Relaxed structures from a DFT study of the reaction SiMe3(NMe2) → SiMe3* + NMe2* (dissociative adsorption) on bare Pd(111)

They can include metastable forms and reference structures, such as a clean host or a free molecule. Learned potentials proposed many of the starting structures, and made any amorphous part.

A slab (Pd64, net moment 25 μB), relaxed in r2SCAN+rVV10 with the first 32 atoms held:
64
Lattice="11.0037 0 0 -5.5019 9.5295 0 0 0 25" pbc="T T F"
Pd 0 1.589 6
Pd 2.751 1.589 6
Pd 5.503 1.589 6
Pd 8.254 1.589 6
Pd -1.375 3.971 6
Pd 1.375 3.971 6
Pd 4.127 3.971 6
Pd 6.878 3.971 6
Pd -2.751 6.354 6
Pd 0 6.354 6
Pd 2.751 6.354 6
Pd 5.503 6.354 6
Pd -4.127 8.736 6
Pd -1.376 8.736 6
Pd 1.375 8.736 6
Pd 4.127 8.736 6
Pd 1.375 0.794 8.246
Pd 4.127 0.794 8.246
Pd 6.878 0.794 8.246
Pd 9.629 0.794 8.246
Pd 0 3.177 8.246
Pd 2.751 3.177 8.246
Pd 5.503 3.177 8.246
Pd 8.254 3.177 8.246
Pd -1.375 5.559 8.246
Pd 1.375 5.559 8.246
Pd 4.127 5.559 8.246
Pd 6.878 5.559 8.246
Pd -2.751 7.942 8.246
Pd 0 7.942 8.246
Pd 2.751 7.942 8.246
Pd 5.503 7.942 8.246
Pd 2.754 -0.001 10.475
Pd -1.372 2.381 10.475
Pd 1.378 2.382 10.475
Pd 4.129 2.382 10.475
Pd 6.88 2.381 10.475
Pd -2.748 4.764 10.475
Pd 0.003 4.764 10.476
Pd 2.753 4.763 10.475
Pd 5.504 4.764 10.475
Pd -4.124 7.146 10.474
Pd -1.373 7.147 10.475
Pd 1.379 7.145 10.475
Pd 4.128 7.145 10.474
Pd -5.499 9.528 10.475
Pd 0.003 9.528 10.474
Pd 2.755 9.528 10.475
Pd 0.004 1.586 12.73
Pd 2.755 1.586 12.729
Pd 5.506 1.585 12.727
Pd 8.258 1.586 12.73
Pd -1.371 3.968 12.731
Pd 1.38 3.969 12.731
Pd 4.131 3.968 12.73
Pd 6.882 3.968 12.729
Pd -2.747 6.351 12.728
Pd 0.005 6.352 12.73
Pd 2.755 6.35 12.73
Pd 5.506 6.351 12.727
Pd -4.123 8.732 12.728
Pd -1.371 8.733 12.727
Pd 1.38 8.733 12.729
Pd 4.131 8.732 12.728

A slab (C5H15NPd64Si, net moment 24.9 μB), relaxed in r2SCAN+rVV10 with the first 32 atoms held:
86
Lattice="11.0037 0 0 -5.5019 9.5295 0 0 0 25" pbc="T T F"
Pd 0 1.589 6
Pd 2.751 1.589 6
Pd 5.503 1.589 6
Pd 8.254 1.589 6
Pd -1.375 3.971 6
Pd 1.375 3.971 6
Pd 4.127 3.971 6
Pd 6.878 3.971 6
Pd -2.751 6.354 6
Pd 0 6.354 6
Pd 2.751 6.354 6
Pd 5.503 6.354 6
Pd -4.127 8.736 6
Pd -1.376 8.736 6
Pd 1.375 8.736 6
Pd 4.127 8.736 6
Pd 1.375 0.794 8.246
Pd 4.127 0.794 8.246
Pd 6.878 0.794 8.246
Pd 9.629 0.794 8.246
Pd 0 3.177 8.246
Pd 2.751 3.177 8.246
Pd 5.503 3.177 8.246
Pd 8.254 3.177 8.246
Pd -1.375 5.559 8.246
Pd 1.375 5.559 8.246
Pd 4.127 5.559 8.246
Pd 6.878 5.559 8.246
Pd -2.751 7.942 8.246
Pd 0 7.942 8.246
Pd 2.751 7.942 8.246
Pd 5.503 7.942 8.246
Pd 0.005 -0.001 10.469
Pd 2.75 -0.001 10.467
Pd -1.375 2.38 10.465
Pd 1.377 2.401 10.502
Pd 4.131 2.38 10.464
Pd 6.88 2.383 10.473
Pd -2.745 4.764 10.47
Pd 0.019 4.755 10.514
Pd 2.735 4.754 10.512
Pd 5.502 4.764 10.469
Pd -4.124 7.145 10.471
Pd -1.37 7.141 10.468
Pd 1.379 7.147 10.469
Pd 4.126 7.141 10.469
Pd 0.001 9.527 10.473
Pd 2.755 9.527 10.472
Pd -0.007 1.567 12.709
Pd 2.764 1.567 12.706
Pd 5.512 1.586 12.726
Pd 8.251 1.585 12.728
Pd -1.391 3.968 12.718
Pd 4.149 3.97 12.714
Pd 6.881 3.969 12.732
Pd -2.755 6.351 12.726
Pd -0.007 6.362 12.72
Pd 2.765 6.362 12.722
Pd 5.512 6.352 12.728
Pd -4.123 8.726 12.73
Pd -1.374 8.735 12.724
Pd 1.382 8.743 12.726
Pd 4.13 8.732 12.728
Pd 1.38 3.968 12.926
H 0.336 6.995 14.804
H 3.437 6.044 14.869
H 2.526 1.9 14.975
H 0.162 1.973 14.97
H 3.498 3.365 15.237
N 1.397 3.676 15.216
H -0.713 3.471 15.342
H -0.867 5.819 15.394
C 2.581 2.85 15.532
C 0.191 2.899 15.566
C 0.053 6.349 15.657
C 3.117 6.018 15.926
Si 1.451 5.227 16.153
H 3.078 7.057 16.268
H 3.904 5.507 16.487
H -0.185 7.029 16.482
H 0.195 2.614 16.626
H 2.625 2.603 16.602
C 1.226 4.808 17.967
H 0.209 4.483 18.195
H 1.917 4.042 18.324
H 1.416 5.711 18.553

A slab (C5H15NPd64Si, net moment 24.9 μB), relaxed in r2SCAN+rVV10 with the first 32 atoms held:
86
Lattice="11.0037 0 0 -5.5019 9.5295 0 0 0 25" pbc="T T F"
Pd 0 1.589 6
Pd 2.751 1.589 6
Pd 5.503 1.589 6
Pd 8.254 1.589 6
Pd -1.375 3.971 6
Pd 1.375 3.971 6
Pd 4.127 3.971 6
Pd 6.878 3.971 6
Pd -2.751 6.354 6
Pd 0 6.354 6
Pd 2.751 6.354 6
Pd 5.503 6.354 6
Pd -4.127 8.736 6
Pd -1.376 8.736 6
Pd 1.375 8.736 6
Pd 4.127 8.736 6
Pd 1.375 0.794 8.246
Pd 4.127 0.794 8.246
Pd 6.878 0.794 8.246
Pd 9.629 0.794 8.246
Pd 0 3.177 8.246
Pd 2.751 3.177 8.246
Pd 5.503 3.177 8.246
Pd 8.254 3.177 8.246
Pd -1.375 5.559 8.246
Pd 1.375 5.559 8.246
Pd 4.127 5.559 8.246
Pd 6.878 5.559 8.246
Pd -2.751 7.942 8.246
Pd 0 7.942 8.246
Pd 2.751 7.942 8.246
Pd 5.503 7.942 8.246
Pd 2.753 -0.001 10.471
Pd 8.257 0.001 10.464
Pd -1.371 2.38 10.473
Pd 1.38 2.385 10.47
Pd 4.126 2.386 10.467
Pd 6.878 2.38 10.472
Pd -2.749 4.765 10.473
Pd 0.001 4.762 10.465
Pd 2.753 4.784 10.515
Pd 5.504 4.763 10.47
Pd -1.372 7.148 10.468
Pd 1.394 7.137 10.501
Pd 4.112 7.136 10.512
Pd 6.875 7.146 10.469
Pd -5.499 9.526 10.47
Pd 0.001 9.526 10.467
Pd 0.004 1.587 12.732
Pd 2.749 1.578 12.725
Pd 5.506 1.583 12.724
Pd 8.259 1.592 12.727
Pd -1.375 3.965 12.728
Pd 1.368 3.953 12.721
Pd 4.134 3.953 12.72
Pd 6.891 3.964 12.725
Pd -2.746 6.35 12.728
Pd -0.016 6.351 12.707
Pd 5.521 6.353 12.721
Pd -4.117 8.737 12.729
Pd -1.377 8.736 12.73
Pd 4.143 8.75 12.715
Pd 1.368 8.752 12.705
Pd 2.757 6.351 12.927
H 4.762 3.827 14.825
H 5.624 6.966 14.878
H 0.426 6.413 14.976
H 1.651 8.437 14.979
N 2.527 6.524 15.219
H 3.407 8.457 15.24
H 1.208 4.864 15.348
H 3.104 3.467 15.368
C 2.477 7.966 15.535
C 1.22 5.933 15.57
C 4.044 3.945 15.659
C 5.428 6.7 15.932
Si 3.859 5.729 16.154
H 6.279 6.101 16.267
H 4.459 3.372 16.494
H 5.426 7.633 16.501
H 0.984 6.093 16.631
H 2.294 8.137 16.606
C 3.384 5.768 17.968
H 2.554 5.097 18.195
H 3.124 6.766 18.324
H 4.244 5.431 18.554

A slab (C5H15NPd64Si, net moment 24.9 μB), relaxed in r2SCAN+rVV10 with the first 32 atoms held:
86
Lattice="11.0037 0 0 -5.5019 9.5295 0 0 0 25" pbc="T T F"
Pd 0 1.588 6
Pd 2.751 1.588 6
Pd 5.502 1.588 6
Pd 8.254 1.588 6
Pd -1.376 3.971 6
Pd 1.376 3.971 6
Pd 4.127 3.971 6
Pd 6.878 3.971 6
Pd -2.751 6.354 6
Pd 0 6.354 6
Pd 2.751 6.354 6
Pd 5.502 6.354 6
Pd -4.127 8.736 6
Pd -1.376 8.736 6
Pd 1.376 8.736 6
Pd 4.127 8.736 6
Pd 1.376 0.794 8.246
Pd 4.127 0.794 8.246
Pd 6.878 0.794 8.246
Pd 9.629 0.794 8.246
Pd 0 3.177 8.246
Pd 2.751 3.177 8.246
Pd 5.502 3.177 8.246
Pd 8.254 3.177 8.246
Pd -1.376 5.56 8.246
Pd 1.376 5.56 8.246
Pd 4.127 5.56 8.246
Pd 6.878 5.56 8.246
Pd -2.751 7.942 8.246
Pd 0 7.942 8.246
Pd 2.751 7.942 8.246
Pd 5.502 7.942 8.246
Pd 2.753 0 10.47
Pd 8.256 0.002 10.466
Pd -1.371 2.381 10.472
Pd 1.38 2.386 10.468
Pd 4.127 2.383 10.468
Pd 6.879 2.381 10.473
Pd -2.748 4.766 10.472
Pd 0.002 4.764 10.469
Pd 2.753 4.784 10.51
Pd 5.506 4.763 10.464
Pd -4.126 7.149 10.467
Pd -1.368 7.147 10.467
Pd 1.395 7.137 10.513
Pd 4.112 7.138 10.503
Pd -5.499 9.526 10.469
Pd 0.005 9.527 10.47
Pd 0.004 1.586 12.727
Pd 2.757 1.581 12.728
Pd 5.507 1.588 12.732
Pd 8.256 1.593 12.728
Pd -1.379 3.964 12.726
Pd 1.374 3.954 12.719
Pd 4.14 3.951 12.712
Pd 6.886 3.966 12.727
Pd -2.748 6.354 12.724
Pd -0.009 6.357 12.716
Pd 5.528 6.353 12.706
Pd -4.117 8.738 12.73
Pd -1.375 8.743 12.725
Pd 1.373 8.753 12.719
Pd 4.141 8.752 12.71
Pd 2.754 6.35 12.926
H -0.437 5.876 14.809
H 1.91 3.561 14.859
H 5.105 6.287 14.98
H 3.937 8.352 14.969
H 4.256 4.75 15.246
N 3.006 6.465 15.214
H 2.204 8.427 15.343
H 0.046 7.478 15.421
C 4.287 5.802 15.536
C 3.131 7.894 15.565
C 0.011 6.413 15.667
C 1.732 3.85 15.911
Si 1.658 5.693 16.147
H 0.778 3.402 16.202
H 2.521 3.387 16.507
H -0.694 6.29 16.496
H 4.522 5.882 16.607
H 3.387 8.023 16.626
C 1.93 6.075 17.963
H 1.761 7.128 18.196
H 2.925 5.801 18.318
H 1.209 5.495 18.545

A slab (C5H15NPd64Si, net moment 22.7 μB), relaxed in r2SCAN+rVV10 with the first 32 atoms held:
86
Lattice="11.0037 0 0 -5.5019 9.5295 0 0 0 25" pbc="T T F"
Pd 0 1.589 6
Pd 2.751 1.589 6
Pd 5.503 1.589 6
Pd 8.254 1.589 6
Pd -1.375 3.971 6
Pd 1.375 3.971 6
Pd 4.127 3.971 6
Pd 6.878 3.971 6
Pd -2.751 6.354 6
Pd 0 6.354 6
Pd 2.751 6.354 6
Pd 5.503 6.354 6
Pd -4.127 8.736 6
Pd -1.376 8.736 6
Pd 1.375 8.736 6
Pd 4.127 8.736 6
Pd 1.375 0.794 8.246
Pd 4.127 0.794 8.246
Pd 6.878 0.794 8.246
Pd 9.629 0.794 8.246
Pd 0 3.177 8.246
Pd 2.751 3.177 8.246
Pd 5.503 3.177 8.246
Pd 8.254 3.177 8.246
Pd -1.375 5.559 8.246
Pd 1.375 5.559 8.246
Pd 4.127 5.559 8.246
Pd 6.878 5.559 8.246
Pd -2.751 7.942 8.246
Pd 0 7.942 8.246
Pd 2.751 7.942 8.246
Pd 5.503 7.942 8.246
Pd 5.495 0.01 10.458
Pd 8.265 0.01 10.458
Pd -1.369 2.389 10.472
Pd 1.378 2.377 10.453
Pd 4.125 2.389 10.471
Pd 6.88 2.39 10.48
Pd -2.753 4.767 10.486
Pd -0.004 4.774 10.482
Pd 2.76 4.774 10.482
Pd 5.509 4.767 10.484
Pd -1.346 7.13 10.541
Pd 1.378 7.141 10.474
Pd 4.101 7.13 10.542
Pd 6.88 7.138 10.484
Pd -2.749 9.519 10.469
Pd 5.504 9.519 10.469
Pd 0.005 1.583 12.725
Pd 2.757 1.583 12.724
Pd 5.497 1.609 12.729
Pd 8.266 1.61 12.729
Pd 1.38 3.913 12.663
Pd -1.375 3.977 12.734
Pd 4.137 3.977 12.73
Pd -4.122 8.734 12.734
Pd -1.389 8.763 12.737
Pd 1.381 8.81 12.657
Pd 4.15 8.765 12.74
Pd 6.883 3.979 12.803
Pd -2.741 6.362 12.752
Pd 5.504 6.361 12.752
Pd 0.02 6.39 12.863
Pd 2.744 6.391 12.862
N 1.383 6.349 14.449
H 1.385 4.231 14.742
H 1.385 8.464 14.752
Si 6.883 3.846 15.099
C 1.383 5.171 15.318
C 1.382 7.524 15.325
H 6.015 1.514 15.402
H 7.787 1.525 15.395
H -1.685 4.217 15.446
H 4.44 4.167 15.444
H 5.274 5.727 15.509
H -2.551 5.759 15.51
C 6.899 2.072 15.732
C -2.599 4.705 15.801
C 5.343 4.674 15.8
H 0.49 5.176 15.954
H 2.275 5.177 15.957
H 0.487 7.518 15.96
H 2.273 7.516 15.965
H 6.903 2.085 16.83
H -2.617 4.647 16.896
H 5.362 4.615 16.895

A slab (C5H15NPd64Si, net moment 22.7 μB), relaxed in r2SCAN+rVV10 with the first 32 atoms held:
86
Lattice="11.0037 0 0 -5.5019 9.5295 0 0 0 25" pbc="T T F"
Pd 0 1.589 6
Pd 2.751 1.589 6
Pd 5.503 1.589 6
Pd 8.254 1.589 6
Pd -1.375 3.971 6
Pd 1.375 3.971 6
Pd 4.127 3.971 6
Pd 6.878 3.971 6
Pd -2.751 6.354 6
Pd 0 6.354 6
Pd 2.751 6.354 6
Pd 5.503 6.354 6
Pd -4.127 8.736 6
Pd -1.376 8.736 6
Pd 1.375 8.736 6
Pd 4.127 8.736 6
Pd 1.375 0.794 8.246
Pd 4.127 0.794 8.246
Pd 6.878 0.794 8.246
Pd 9.629 0.794 8.246
Pd 0 3.177 8.246
Pd 2.751 3.177 8.246
Pd 5.503 3.177 8.246
Pd 8.254 3.177 8.246
Pd -1.375 5.559 8.246
Pd 1.375 5.559 8.246
Pd 4.127 5.559 8.246
Pd 6.878 5.559 8.246
Pd -2.751 7.942 8.246
Pd 0 7.942 8.246
Pd 2.751 7.942 8.246
Pd 5.503 7.942 8.246
Pd 5.496 0.008 10.459
Pd 8.266 0.008 10.459
Pd -1.368 2.387 10.471
Pd 1.378 2.376 10.454
Pd 4.126 2.386 10.473
Pd 6.88 2.388 10.479
Pd -2.751 4.766 10.483
Pd -0.004 4.773 10.482
Pd 2.759 4.772 10.482
Pd 5.509 4.766 10.483
Pd -1.346 7.13 10.539
Pd 1.379 7.14 10.475
Pd 4.102 7.129 10.543
Pd 6.88 7.137 10.484
Pd -2.749 9.518 10.47
Pd 5.505 9.518 10.471
Pd 0.005 1.58 12.727
Pd 2.757 1.582 12.728
Pd 5.5 1.606 12.732
Pd 8.266 1.605 12.727
Pd 1.379 3.912 12.663
Pd -1.375 3.974 12.733
Pd 4.138 3.975 12.729
Pd -4.121 8.731 12.738
Pd -1.389 8.76 12.737
Pd 1.382 8.807 12.66
Pd 4.151 8.761 12.742
Pd 6.887 3.977 12.796
Pd -2.739 6.359 12.751
Pd 5.505 6.358 12.754
Pd 0.02 6.389 12.862
Pd 2.743 6.387 12.864
N 1.38 6.342 14.45
H 1.391 4.222 14.734
H 1.374 8.457 14.763
Si 6.906 3.847 15.092
C 1.374 5.161 15.314
C 1.384 7.514 15.331
H 7.541 1.452 15.418
H 5.778 1.619 15.356
H -1.63 3.89 15.415
H 5.525 5.91 15.444
H 4.529 4.448 15.484
H -2.285 5.536 15.476
C 6.7 2.084 15.724
C -2.468 4.499 15.773
C 5.49 4.872 15.791
H 0.471 5.155 15.937
H 2.256 5.17 15.967
H 0.497 7.5 15.977
H 2.282 7.506 15.96
H 6.659 2.095 16.821
H -2.484 4.446 16.869
H 5.538 4.872 16.887

A slab (C5H15NPd64Si, net moment 22.7 μB), relaxed in r2SCAN+rVV10 with the first 32 atoms held:
86
Lattice="11.0037 0 0 -5.5019 9.5295 0 0 0 25" pbc="T T F"
Pd 0 1.589 6
Pd 2.751 1.589 6
Pd 5.503 1.589 6
Pd 8.254 1.589 6
Pd -1.375 3.971 6
Pd 1.375 3.971 6
Pd 4.127 3.971 6
Pd 6.878 3.971 6
Pd -2.751 6.354 6
Pd 0 6.354 6
Pd 2.751 6.354 6
Pd 5.503 6.354 6
Pd -4.127 8.736 6
Pd -1.376 8.736 6
Pd 1.375 8.736 6
Pd 4.127 8.736 6
Pd 1.375 0.794 8.246
Pd 4.127 0.794 8.246
Pd 6.878 0.794 8.246
Pd 9.629 0.794 8.246
Pd 0 3.177 8.246
Pd 2.751 3.177 8.246
Pd 5.503 3.177 8.246
Pd 8.254 3.177 8.246
Pd -1.375 5.559 8.246
Pd 1.375 5.559 8.246
Pd 4.127 5.559 8.246
Pd 6.878 5.559 8.246
Pd -2.751 7.942 8.246
Pd 0 7.942 8.246
Pd 2.751 7.942 8.246
Pd 5.503 7.942 8.246
Pd 4.13 2.376 10.45
Pd 0.014 0.007 10.46
Pd 8.247 0.007 10.461
Pd -1.371 2.388 10.474
Pd 1.385 2.387 10.472
Pd 6.877 2.387 10.471
Pd -2.745 4.771 10.477
Pd 0.004 4.771 10.477
Pd 2.749 4.775 10.48
Pd 5.511 4.774 10.48
Pd -1.372 7.143 10.492
Pd 1.407 7.133 10.538
Pd 4.131 7.143 10.479
Pd 6.852 7.13 10.541
Pd -2.746 9.517 10.476
Pd 0 9.517 10.477
Pd 0.012 1.614 12.73
Pd 2.754 1.584 12.723
Pd 5.519 1.587 12.723
Pd 8.259 1.617 12.729
Pd 4.135 3.914 12.654
Pd -1.365 3.985 12.736
Pd 1.376 3.976 12.732
Pd 6.895 3.977 12.729
Pd -4.107 8.764 12.739
Pd 1.369 8.766 12.738
Pd 4.134 8.812 12.667
Pd -2.744 6.357 12.753
Pd 0.01 6.357 12.752
Pd -1.368 8.737 12.806
Pd 2.771 6.386 12.86
Pd 5.495 6.386 12.864
N 4.128 6.332 14.45
H 4.113 4.211 14.722
H 4.158 8.443 14.774
Si -1.412 8.785 15.106
C 4.122 5.145 15.307
C 4.117 7.497 15.338
H 2.852 1.426 15.356
H -3.756 7.997 15.421
H 1.059 8.821 15.44
H 4.603 1.673 15.461
H -2.635 6.631 15.496
H 0.443 7.162 15.527
C 3.786 1.002 15.744
C -2.774 7.677 15.787
C 0.235 8.199 15.806
H 3.229 5.146 15.945
H 5.015 5.137 15.943
H 3.202 7.5 15.943
H 4.984 7.464 16.009
H 3.719 0.983 16.84
H -2.778 7.733 16.883
H 0.214 8.269 16.901

A slab (C5H15NPd64Si, net moment 22.8 μB), relaxed in r2SCAN+rVV10 with the first 32 atoms held:
86
Lattice="11.0037 0 0 -5.5019 9.5295 0 0 0 25" pbc="T T F"
Pd 0 1.588 6
Pd 2.751 1.588 6
Pd 5.502 1.588 6
Pd 8.254 1.588 6
Pd -1.376 3.971 6
Pd 1.376 3.971 6
Pd 4.127 3.971 6
Pd 6.878 3.971 6
Pd -2.751 6.354 6
Pd 0 6.354 6
Pd 2.751 6.354 6
Pd 5.502 6.354 6
Pd -4.127 8.736 6
Pd -1.376 8.736 6
Pd 1.376 8.736 6
Pd 4.127 8.736 6
Pd 1.376 0.794 8.246
Pd 4.127 0.794 8.246
Pd 6.878 0.794 8.246
Pd 9.629 0.794 8.246
Pd 0 3.177 8.246
Pd 2.751 3.177 8.246
Pd 5.502 3.177 8.246
Pd 8.254 3.177 8.246
Pd -1.376 5.56 8.246
Pd 1.376 5.56 8.246
Pd 4.127 5.56 8.246
Pd 6.878 5.56 8.246
Pd -2.751 7.942 8.246
Pd 0 7.942 8.246
Pd 2.751 7.942 8.246
Pd 5.502 7.942 8.246
Pd 5.493 0.007 10.461
Pd 8.262 0.01 10.456
Pd -1.368 2.392 10.472
Pd 1.378 2.378 10.452
Pd 4.126 2.387 10.468
Pd 6.88 2.391 10.473
Pd -2.749 4.774 10.485
Pd -0.004 4.778 10.484
Pd 2.756 4.775 10.476
Pd 5.506 4.771 10.473
Pd -4.122 7.141 10.486
Pd 1.37 7.144 10.478
Pd 4.1 7.131 10.537
Pd -2.747 9.519 10.467
Pd 5.505 9.521 10.468
Pd -1.352 7.126 10.561
Pd 0.003 1.586 12.724
Pd 2.758 1.583 12.721
Pd 5.5 1.615 12.727
Pd 8.262 1.615 12.727
Pd 1.379 3.914 12.659
Pd -1.378 3.977 12.735
Pd 4.136 3.973 12.721
Pd 6.882 3.979 12.736
Pd 5.501 6.368 12.747
Pd -4.124 8.745 12.736
Pd -1.385 8.76 12.738
Pd 1.379 8.815 12.665
Pd 4.144 8.772 12.734
Pd -2.764 6.358 12.829
Pd 2.743 6.391 12.835
Pd 0.021 6.388 12.887
N 1.439 6.335 14.456
H 1.402 4.215 14.741
H 1.422 8.448 14.774
Si -3.309 6.289 15.078
C 1.522 5.151 15.313
H 5.395 5.298 15.347
H 5.303 7.073 15.299
C 1.506 7.504 15.336
H 8.013 3.855 15.516
H -1.432 4.679 15.496
H -1.539 8.009 15.524
H -3.145 8.734 15.538
C 5.896 6.222 15.651
C -2.473 4.771 15.818
H 2.495 5.118 15.819
C -2.574 7.849 15.838
H 2.458 7.515 15.88
H 0.731 5.182 16.072
H 0.685 7.47 16.065
H 5.902 6.255 16.749
H -2.495 4.834 16.913
H -2.601 7.778 16.932
